Relaxed crystal structures

Ge3S5 (R-3m), relaxed in r2SCAN+rVV10:
{"group": "R-3m", "cell": {"a": 3.42, "c": 46.114}, "sites": [["Ge", "3a", 0, 0, 0], ["Ge", "6c", 0, 0, 0.2055], ["S", "3b", 0, 0, 0.5], ["S", "6c", 0, 0, 0.3034], ["S", "6c", 0, 0, 0.4305]]}

Ge3S5 (C2/c), relaxed in r2SCAN+rVV10:
{"group": "C2/c", "cell": {"a": 9.247, "b": 11.051, "c": 10.774, "beta": 126.06}, "sites": [["Ge", "8f", 0.9566, 0.4528, 0.0748], ["Ge", "4e", 0, 0.1834, 0.25], ["S", "8f", 0.1616, 0.0552, 0.4456], ["S", "8f", 0.1398, 0.2936, 0.178], ["S", "4e", 0, 0.5863, 0.25]]}

Ge3S5 (P21), relaxed in r2SCAN+rVV10:
{"group": "P2_1", "cell": {"a": 5.665, "b": 5.399, "c": 13.229, "beta": 111.21}, "sites": [["Ge", "2a", 0.5824, 0, 0.0948], ["Ge", "2a", 0.2253, -0.0076, 0.2753], ["Ge", "2a", 0.227, 0.4297, 0.4762], ["S", "2a", 0.2673, 0.2494, 0.0009], ["S", "2a", 0.4028, 0.7585, 0.1844], ["S", "2a", 0.9084, 0.2465, 0.183], ["S", "2a", 0.5204, 0.2432, 0.3924], ["S", "2a", 1.0379, 0.7457, 0.3536]]}

Ge3S5 (C2/c), relaxed in r2SCAN+rVV10:
{"group": "C2/c", "cell": {"a": 11.256, "b": 10.877, "c": 25.736, "beta": 96.81}, "sites": [["Ge", "8f", 0.0751, 0.9432, 0.0276], ["Ge", "8f", 0.8136, 0.1809, 0.0274], ["Ge", "8f", 0.0983, 0.6922, 0.1157], ["Ge", "8f", 0.0812, 0.1853, 0.1168], ["Ge", "8f", 0.1144, 0.9365, 0.2069], ["Ge", "8f", 0.1119, 0.4414, 0.2046], ["S", "8f", 0.9642, 0.807, 0.067], ["S", "8f", 0.9464, 0.3064, 0.072], ["S", "8f", 0.7047, 0.0613, 0.0732], ["S", "8f", 0.701, 0.5767, 0.071], ["S", "8f", 0.7147, 0.81, 0.1605], ["S", "8f", 0.7267, 0.3132, 0.164], ["S", "8f", 0.9801, 0.0616, 0.1641], ["S", "8f", 0.9846, 0.5696, 0.1588], ["S", "4e", 0, 0.815, 0.25], ["S", "4e", 0, 0.323, 0.25], ["S", "8f", 0.7504, 0.0591, 0.2488]]}

Ge3S5 (C2221), relaxed in r2SCAN+rVV10:
{"group": "C222_1", "cell": {"a": 123.517, "b": 5.508, "c": 5.53}, "sites": [["Ge", "4a", 0.0092, 0, 0.5], ["Ge", "4a", 0.0278, 0.5, 0.5], ["Ge", "4a", 0.0463, 0.5, 0], ["Ge", "4a", 0.0648, 0, 0], ["Ge", "4a", 0.0833, 0, 0.5], ["Ge", "4a", 0.1018, 0.5, 0.5], ["Ge", "4a", 0.1203, 0.5, 0], ["Ge", "4a", 0.1388, 0, 0], ["Ge", "4a", 0.1573, 0, 0.5], ["Ge", "4a", 0.1758, 0.5, 0.5], ["Ge", "4a", 0.1944, 0.5, 0], ["Ge", "4a", 0.2131, 0, 0], ["Ge", "8c", 0.2395, 0.1538, 0.1589], ["Ge", "4a", 0.2498, 0.5, 0], ["S", "4b", 0, 0.2394, 0.25], ["S", "8c", 0.0185, 0.25, 0.7387], ["S", "8c", 0.037, 0.2606, 0.25], ["S", "8c", 0.0555, 0.25, 0.7613], ["S", "8c", 0.074, 0.2394, 0.25], ["S", "8c", 0.0925, 0.25, 0.7387], ["S", "8c", 0.111, 0.2606, 0.25], ["S", "8c", 0.1295, 0.25, 0.7613], ["S", "8c", 0.1481, 0.2394, 0.25], ["S", "8c", 0.1666, 0.2499, 0.7386], ["S", "8c", 0.1851, 0.2611, 0.2498], ["S", "8c", 0.2034, 0.2447, 0.7599], ["S", "8c", 0.2225, 0.2343, 0.2543]]}

Ge3S5 (Cmcm), relaxed in r2SCAN+rVV10:
{"group": "Cmcm", "cell": {"a": 3.469, "b": 13.045, "c": 17.797}, "sites": [["Ge", "8f", 0, 0.0554, 0.0552], ["Ge", "4c", 0, 0.0603, 0.25], ["S", "8f", 0, 0.6635, 0.0487], ["S", "4c", 0, 0.6688, 0.25], ["S", "8f", 0, 0.9505, 0.1541]]}

Ge2S3 (R-3), relaxed in r2SCAN+rVV10:
{"group": "R-3", "cell": {"a": 6.175, "c": 22.109}, "sites": [["Ge", "6c", 0, 0, 0.2784], ["Ge", "6c", 0, 0, 0.3887], ["S", "18f", 0.3328, 0.0005, 0.0938]]}

Ge3S5 (Pcca), relaxed in r2SCAN+rVV10:
{"group": "Pcca", "cell": {"a": 5.806, "b": 8.219, "c": 17.68}, "sites": [["Ge", "8f", 0.242, 0.1525, 0.0626], ["Ge", "4c", 0.5, 0.1394, 0.25], ["S", "8f", 0.3372, 0.3014, 0.1649], ["S", "8f", 0.8914, 0.2557, 0.0433], ["S", "4d", 0.25, 0, 0.3187]]}

Ge3S5 (C2/m), relaxed in r2SCAN+rVV10:
{"group": "C2/m", "cell": {"a": 6.215, "b": 10.765, "c": 34.674, "beta": 96.37}, "sites": [["Ge", "4i", 0.2017, 0, 0.0252], ["Ge", "8j", 0.4055, 0.1654, 0.1067], ["Ge", "8j", 0.6703, 0.334, 0.2505], ["Ge", "8j", 0.7119, 0.334, 0.3213], ["Ge", "8j", 0.4791, 0.3338, 0.4646], ["S", "4i", 0.8611, 0, 0.0392], ["S", "8j", 0.3836, 0.172, 0.0426], ["S", "4i", 0.5732, 0, 0.1345], ["S", "8j", 0.5863, 0.3315, 0.1307], ["S", "4i", -0.0069, 0, 0.2249], ["S", "8j", -0.0116, 0.3322, 0.2262], ["S", "4i", 0.3894, 0, 0.3469], ["S", "8j", 0.3938, 0.3323, 0.3456], ["S", "4i", 0.8013, 0, 0.4392], ["S", "8j", 0.7969, 0.3323, 0.4402]]}

Ge2S3 (Cmcm), relaxed in r2SCAN+rVV10:
{"group": "Cmcm", "cell": {"a": 10.671, "b": 6.154, "c": 14.901}, "sites": [["Ge", "16h", 0.3336, 0.3392, 0.1675], ["S", "8f", 0, 0.6736, 0.1085], ["S", "16h", 0.3333, 0.6729, 0.1095]]}

Ge3S5 (P21/c), relaxed in r2SCAN+rVV10:
{"group": "P2_1/c", "cell": {"a": 16.11, "b": 14.087, "c": 6.77, "beta": 89.72}, "sites": [["Ge", "4e", 0.0012, 0.2139, 0.1804], ["Ge", "4e", 0.1655, 0.0537, 0.1973], ["Ge", "4e", 0.2194, 0.2169, 0.2079], ["Ge", "4e", 0.318, 0.5325, 0.392], ["Ge", "4e", 0.3412, 0.5602, 0.8935], ["Ge", "4e", 0.3992, 0.7239, 0.8871], ["S", "4e", 0.0284, 0.0605, 0.2377], ["S", "4e", 0.0816, 0.7276, 0.5833], ["S", "4e", 0.1098, 0.1894, 0.6571], ["S", "4e", 0.1849, 0.0087, 0.8839], ["S", "4e", 0.2026, 0.5621, 0.9061], ["S", "4e", 0.2863, 0.6864, 0.3866], ["S", "4e", 0.3039, 0.2388, 0.9488], ["S", "4e", 0.3891, 0.027, 0.1438], ["S", "4e", 0.3956, 0.021, 0.6452], ["S", "4e", 0.486, 0.7466, 0.6346]]}
